Relaxed surfaces of Co7Si18 (R-3m)

Miller indices refer to the conventional cell with roughly a = 3.8 Å, c = 81.0 Å. A slab's termination, or an adsorbate's site, needn't be the most stable one. Unless it was free, the lattice is the bulk crystal's, which may come from another functional.

A (0001) slab (14 Co and 36 Si atoms), relaxed in r2SCAN:
50
Lattice="3.7632 0 0 0 6.5181 0 0 0 39.25" pbc="T T F"
Si 3.465 0.621 6.727
Si 3.063 4.999 7.642
Si 1.106 3.679 8.016
Si 1.612 1.32 8.051
Si 0.002 1.998 9.808
Si 1.979 5.358 9.797
Co 0.118 4.217 10.155
Co 1.887 0.959 10.399
Si 1.943 3.156 11.168
Si 0.029 6.383 11.208
Si 1.928 0.962 12.724
Si 0.062 4.224 12.655
Co 1.946 3.155 13.415
Co 0.045 6.376 13.454
Si 0.061 2.052 14.219
Si 1.931 5.307 14.243
Si 1.939 3.142 15.737
Si 0.054 6.395 15.764
Co 0.058 2.054 16.51
Co 1.936 5.308 16.532
Si 1.939 0.967 17.279
Si 0.054 4.22 17.286
Si 0.056 2.056 18.817
Si 1.937 5.31 18.829
Co 1.937 0.97 19.581
Co 0.055 4.222 19.591
Si 0.055 6.399 20.337
Si 1.937 3.136 20.357
Si 1.937 0.972 21.883
Si 0.055 4.22 21.894
Co 0.055 6.403 22.63
Co 1.937 3.134 22.67
Si 0.055 2.046 23.442
Si 1.937 5.317 23.394
Si 0.055 6.405 24.922
Si 1.936 3.131 24.961
Co 1.937 5.337 25.694
Co 0.055 2.027 25.774
Si 0.055 4.225 26.433
Si 1.936 0.967 26.537
Si 1.938 5.307 27.923
Si 0.055 2.056 28.047
Co 0.056 4.228 28.745
Co 1.932 0.943 29.044
Si 1.937 3.186 29.425
Si 0.052 6.362 29.359
Si 0.098 4.645 31.054
Si 1.962 6.266 31.128
Si 1.934 2.003 31.613
Si 0.054 2.928 32.69

A (0001) slab with H added as an adsorbate (28 Co, 1 H and 72 Si atoms), relaxed in r2SCAN with the first 52 atoms held:
101
Lattice="3.7632 6.5181 0 -3.7632 6.5181 0 0 0 39.25" pbc="T T F"
Si -0.298 0.621 5.477
Si -0.298 7.139 5.477
Si -0.7 4.999 6.392
Si -0.7 11.517 6.392
Si 1.106 3.679 6.766
Si -2.151 7.838 6.801
Si 1.612 7.838 6.801
Si 1.106 10.197 6.766
Si -1.784 5.358 8.547
Si 1.979 5.358 8.547
Si 0.002 1.998 8.558
Si 0.002 8.516 8.558
Co 0.118 4.217 8.905
Co 0.118 10.735 8.905
Co -1.876 7.477 9.149
Co 1.887 7.477 9.149
Si -1.821 3.156 9.918
Si -1.821 9.674 9.918
Si 0.029 6.383 9.958
Si 0.029 12.901 9.958
Si 0.062 4.224 11.405
Si 0.062 10.742 11.405
Si -1.835 7.48 11.474
Si 1.928 7.48 11.474
Co -1.817 3.155 12.165
Co 0.045 6.376 12.204
Co -1.817 9.674 12.165
Co 0.045 12.894 12.204
Si 0.061 2.052 12.969
Si -1.832 5.307 12.993
Si 1.931 5.307 12.993
Si 0.061 8.57 12.969
Si 0.054 6.395 14.514
Si -1.824 9.66 14.487
Si 1.939 9.66 14.487
Si 0.054 12.913 14.514
Co 0.058 2.054 15.26
Co -1.828 5.308 15.282
Co 1.936 5.308 15.282
Co 0.058 8.572 15.26
Si 0.054 4.22 16.036
Si -1.824 7.485 16.029
Si 1.939 7.485 16.029
Si 0.054 10.738 16.036
Si 0.056 2.056 17.567
Si -1.827 5.31 17.579
Si 1.937 5.31 17.579
Si 0.056 8.574 17.567
Co 0.055 4.222 18.341
Co -1.826 7.488 18.331
Co 1.937 7.488 18.331
Co 0.055 10.741 18.341
Si 0.055 6.4 19.078
Si -1.826 9.654 19.101
Si 1.937 9.654 19.101
Si 0.055 12.918 19.081
Si 0.056 4.217 20.643
Si -1.826 7.489 20.632
Si 1.938 7.489 20.632
Si 0.056 10.736 20.645
Co 0.056 6.402 21.374
Co -1.826 9.651 21.417
Co 1.938 9.651 21.417
Co 0.056 12.92 21.379
Si -1.825 5.318 22.138
Si 1.938 5.318 22.138
Si 0.056 2.046 22.189
Si 0.056 8.565 22.182
Si 0.057 6.402 23.662
Si -1.825 9.648 23.705
Si 1.939 9.648 23.705
Si 0.058 12.921 23.668
Co -1.821 5.335 24.445
Co 1.936 5.336 24.445
Co 0.057 2.027 24.529
Co 0.057 8.541 24.519
Si 0.058 4.223 25.176
Si 0.057 10.741 25.163
Si -1.825 7.484 25.267
Si 1.939 7.485 25.267
Si -1.825 5.312 26.669
Si 1.941 5.313 26.669
Si 0.057 2.045 26.802
Si 0.057 8.578 26.783
Co 0.059 4.221 27.503
Co 0.058 10.751 27.476
Co -1.824 7.456 27.823
Co 1.933 7.458 27.824
Si -1.829 3.192 28.145
Si 0.056 6.361 28.058
Si -1.816 9.708 28.145
Si 0.055 12.874 28.104
Si 0.082 4.733 29.804
Si 0.082 11.134 29.795
Si -1.821 6.224 29.882
Si 1.968 6.226 29.885
Si -1.701 8.484 30.278
Si 1.812 8.485 30.278
Si 0.056 2.814 31.117
Si 0.056 9.469 31.495
H 0.057 3.022 32.593

A (0001) slab with S added as an adsorbate (28 Co, 1 S and 72 Si atoms), relaxed in r2SCAN with the first 52 atoms held:
101
Lattice="3.7632 6.5181 0 -3.7632 6.5181 0 0 0 39.25" pbc="T T F"
Si -0.298 0.621 5.477
Si -0.298 7.139 5.477
Si -0.7 4.999 6.392
Si -0.7 11.517 6.392
Si 1.106 3.679 6.766
Si -2.151 7.838 6.801
Si 1.612 7.838 6.801
Si 1.106 10.197 6.766
Si -1.784 5.358 8.547
Si 1.979 5.358 8.547
Si 0.002 1.998 8.558
Si 0.002 8.516 8.558
Co 0.118 4.217 8.905
Co 0.118 10.735 8.905
Co -1.876 7.477 9.149
Co 1.887 7.477 9.149
Si -1.821 3.156 9.918
Si -1.821 9.674 9.918
Si 0.029 6.383 9.958
Si 0.029 12.901 9.958
Si 0.062 4.224 11.405
Si 0.062 10.742 11.405
Si -1.835 7.48 11.474
Si 1.928 7.48 11.474
Co -1.817 3.155 12.165
Co 0.045 6.376 12.204
Co -1.817 9.674 12.165
Co 0.045 12.894 12.204
Si 0.061 2.052 12.969
Si -1.832 5.307 12.993
Si 1.931 5.307 12.993
Si 0.061 8.57 12.969
Si 0.054 6.395 14.514
Si -1.824 9.66 14.487
Si 1.939 9.66 14.487
Si 0.054 12.913 14.514
Co 0.058 2.054 15.26
Co -1.828 5.308 15.282
Co 1.936 5.308 15.282
Co 0.058 8.572 15.26
Si 0.054 4.22 16.036
Si -1.824 7.485 16.029
Si 1.939 7.485 16.029
Si 0.054 10.738 16.036
Si 0.056 2.056 17.567
Si -1.827 5.31 17.579
Si 1.937 5.31 17.579
Si 0.056 8.574 17.567
Co 0.055 4.222 18.341
Co -1.826 7.488 18.331
Co 1.937 7.488 18.331
Co 0.055 10.741 18.341
Si 0.055 6.399 19.084
Si -1.827 9.655 19.102
Si 1.937 9.655 19.087
Si 0.055 12.917 19.083
Si 0.059 4.22 20.643
Si -1.825 7.487 20.634
Si 1.938 7.484 20.63
Si 0.054 10.738 20.642
Co 0.06 6.399 21.385
Co 1.938 9.649 21.39
Co -1.825 9.653 21.422
Co 0.054 12.918 21.385
Si -1.825 5.31 22.128
Si 0.053 2.047 22.17
Si 1.938 5.315 22.159
Si 0.06 8.565 22.17
Si 0.061 6.398 23.678
Si 1.94 9.644 23.677
Si -1.824 9.651 23.716
Si 0.055 12.915 23.678
Co -1.823 5.304 24.424
Co 0.043 2.039 24.499
Co 1.94 5.328 24.48
Co 0.073 8.557 24.499
Si 0.062 4.22 25.204
Si -1.824 7.482 25.2
Si 0.055 10.738 25.204
Si 1.94 7.484 25.279
Si -1.823 5.293 26.643
Si 1.94 5.268 26.722
Si 0.078 2.081 26.767
Si 0.039 8.599 26.767
Co -1.824 7.456 27.537
Co 0.052 4.223 27.571
Co 0.066 10.741 27.571
Co 1.94 7.448 27.854
Si -3.669 6.403 28.012
Si 0.021 6.403 28.013
Si -1.823 3.181 28.09
Si -1.823 9.612 28.383
Si -0.075 4.83 29.817
Si -1.82 6.613 29.788
Si 0.204 11.349 29.818
Si 1.945 6.09 29.914
Si 1.94 8.321 30.083
Si -1.822 8.779 30.784
Si -0.277 3.028 31.3
Si 0.396 9.546 31.301
S -1.821 3.337 32.862

A (0001) slab with S added as an adsorbate (28 Co, 1 S and 72 Si atoms), relaxed in r2SCAN with the first 52 atoms held:
101
Lattice="3.7632 6.5181 0 -3.7632 6.5181 0 0 0 39.25" pbc="T T F"
Si -0.298 0.621 5.477
Si -0.298 7.139 5.477
Si -0.7 4.999 6.392
Si -0.7 11.517 6.392
Si 1.106 3.679 6.766
Si -2.151 7.838 6.801
Si 1.612 7.838 6.801
Si 1.106 10.197 6.766
Si -1.784 5.358 8.547
Si 1.979 5.358 8.547
Si 0.002 1.998 8.558
Si 0.002 8.516 8.558
Co 0.118 4.217 8.905
Co 0.118 10.735 8.905
Co -1.876 7.477 9.149
Co 1.887 7.477 9.149
Si -1.821 3.156 9.918
Si -1.821 9.674 9.918
Si 0.029 6.383 9.958
Si 0.029 12.901 9.958
Si 0.062 4.224 11.405
Si 0.062 10.742 11.405
Si -1.835 7.48 11.474
Si 1.928 7.48 11.474
Co -1.817 3.155 12.165
Co 0.045 6.376 12.204
Co -1.817 9.674 12.165
Co 0.045 12.894 12.204
Si 0.061 2.052 12.969
Si -1.832 5.307 12.993
Si 1.931 5.307 12.993
Si 0.061 8.57 12.969
Si 0.054 6.395 14.514
Si -1.824 9.66 14.487
Si 1.939 9.66 14.487
Si 0.054 12.913 14.514
Co 0.058 2.054 15.26
Co -1.828 5.308 15.282
Co 1.936 5.308 15.282
Co 0.058 8.572 15.26
Si 0.054 4.22 16.036
Si -1.824 7.485 16.029
Si 1.939 7.485 16.029
Si 0.054 10.738 16.036
Si 0.056 2.056 17.567
Si -1.827 5.31 17.579
Si 1.937 5.31 17.579
Si 0.056 8.574 17.567
Co 0.055 4.222 18.341
Co -1.826 7.488 18.331
Co 1.937 7.488 18.331
Co 0.055 10.741 18.341
Si 0.055 6.4 19.08
Si -1.826 9.655 19.099
Si 1.937 9.655 19.099
Si 0.055 12.918 19.083
Si 0.057 4.219 20.643
Si -1.826 7.488 20.633
Si 1.939 7.488 20.633
Si 0.057 10.737 20.644
Co 0.057 6.402 21.377
Co -1.826 9.652 21.411
Co 1.94 9.652 21.412
Co 0.057 12.919 21.381
Si -1.825 5.317 22.137
Si 1.938 5.317 22.137
Si 0.057 2.047 22.184
Si 0.057 8.566 22.176
Si 0.057 6.405 23.671
Si -1.824 9.65 23.703
Si 1.939 9.649 23.703
Si 0.058 12.924 23.675
Co -1.821 5.333 24.441
Co 1.937 5.333 24.442
Co 0.057 2.034 24.514
Co 0.057 8.548 24.506
Si 0.058 4.225 25.185
Si 0.058 10.742 25.172
Si -1.824 7.488 25.27
Si 1.939 7.489 25.271
Si -1.822 5.31 26.669
Si 1.94 5.311 26.669
Si 0.058 2.058 26.79
Si 0.057 8.588 26.773
Co 0.06 4.225 27.515
Co 0.058 10.757 27.488
Co -1.823 7.463 27.754
Co 1.93 7.467 27.755
Si 0.055 6.374 28.065
Si 0.054 12.892 28.094
Si -1.824 3.186 28.163
Si -1.822 9.702 28.165
Si 0.095 4.752 29.817
Si 0.095 11.174 29.802
Si -1.808 6.288 29.858
Si 1.972 6.291 29.86
Si -1.727 8.535 30.32
Si 1.843 8.537 30.316
Si 0.057 2.883 31.289
Si 0.058 9.502 31.506
S 0.039 3.036 33.272

A (0001) slab (28 Co and 72 Si atoms), relaxed in r2SCAN with the first 52 atoms held:
100
Lattice="3.7632 6.5181 0 -3.7632 6.5181 0 0 0 39.25" pbc="T T F"
Si -0.298 0.621 5.477
Si -0.298 7.139 5.477
Si -0.7 4.999 6.392
Si -0.7 11.517 6.392
Si 1.106 3.679 6.766
Si -2.151 7.838 6.801
Si 1.612 7.838 6.801
Si 1.106 10.197 6.766
Si -1.784 5.358 8.547
Si 1.979 5.358 8.547
Si 0.002 1.998 8.558
Si 0.002 8.516 8.558
Co 0.118 4.217 8.905
Co 0.118 10.735 8.905
Co -1.876 7.477 9.149
Co 1.887 7.477 9.149
Si -1.821 3.156 9.918
Si -1.821 9.674 9.918
Si 0.029 6.383 9.958
Si 0.029 12.901 9.958
Si 0.062 4.224 11.405
Si 0.062 10.742 11.405
Si -1.835 7.48 11.474
Si 1.928 7.48 11.474
Co -1.817 3.155 12.165
Co 0.045 6.376 12.204
Co -1.817 9.674 12.165
Co 0.045 12.894 12.204
Si 0.061 2.052 12.969
Si -1.832 5.307 12.993
Si 1.931 5.307 12.993
Si 0.061 8.57 12.969
Si 0.054 6.395 14.514
Si -1.824 9.66 14.487
Si 1.939 9.66 14.487
Si 0.054 12.913 14.514
Co 0.058 2.054 15.26
Co -1.828 5.308 15.282
Co 1.936 5.308 15.282
Co 0.058 8.572 15.26
Si 0.054 4.22 16.036
Si -1.824 7.485 16.029
Si 1.939 7.485 16.029
Si 0.054 10.738 16.036
Si 0.056 2.056 17.567
Si -1.827 5.31 17.579
Si 1.937 5.31 17.579
Si 0.056 8.574 17.567
Co 0.055 4.222 18.341
Co -1.826 7.488 18.331
Co 1.937 7.488 18.331
Co 0.055 10.741 18.341
Si 0.055 6.401 19.081
Si -1.827 9.655 19.102
Si 1.937 9.655 19.102
Si 0.055 12.919 19.081
Si 0.056 4.22 20.643
Si -1.825 7.492 20.631
Si 1.938 7.492 20.631
Si 0.056 10.739 20.643
Co 0.057 6.405 21.378
Co -1.825 9.654 21.418
Co 1.938 9.654 21.418
Co 0.056 12.923 21.378
Si -1.825 5.32 22.132
Si 1.938 5.32 22.133
Si 0.057 2.049 22.182
Si 0.057 8.567 22.182
Si 0.057 6.407 23.67
Si -1.824 9.649 23.709
Si 1.939 9.649 23.709
Si 0.057 12.925 23.67
Co -1.824 5.339 24.436
Co 1.939 5.339 24.437
Co 0.057 2.029 24.517
Co 0.058 8.547 24.517
Si 0.057 4.227 25.172
Si 0.058 10.745 25.172
Si -1.824 7.488 25.276
Si 1.939 7.488 25.276
Si -1.824 5.309 26.664
Si 1.939 5.308 26.664
Si 0.058 2.057 26.79
Si 0.057 8.576 26.79
Co 0.057 4.23 27.483
Co 0.058 10.748 27.484
Co -1.824 7.463 27.785
Co 1.939 7.462 27.785
Si 0.057 6.363 28.1
Si 0.058 12.882 28.099
Si -1.824 3.188 28.167
Si -1.825 9.708 28.166
Si 0.057 4.643 29.79
Si 0.058 11.164 29.792
Si -1.824 6.266 29.868
Si 1.939 6.264 29.866
Si -1.825 8.523 30.347
Si 1.939 8.52 30.349
Si 0.058 2.927 31.426
Si 0.056 9.445 31.425
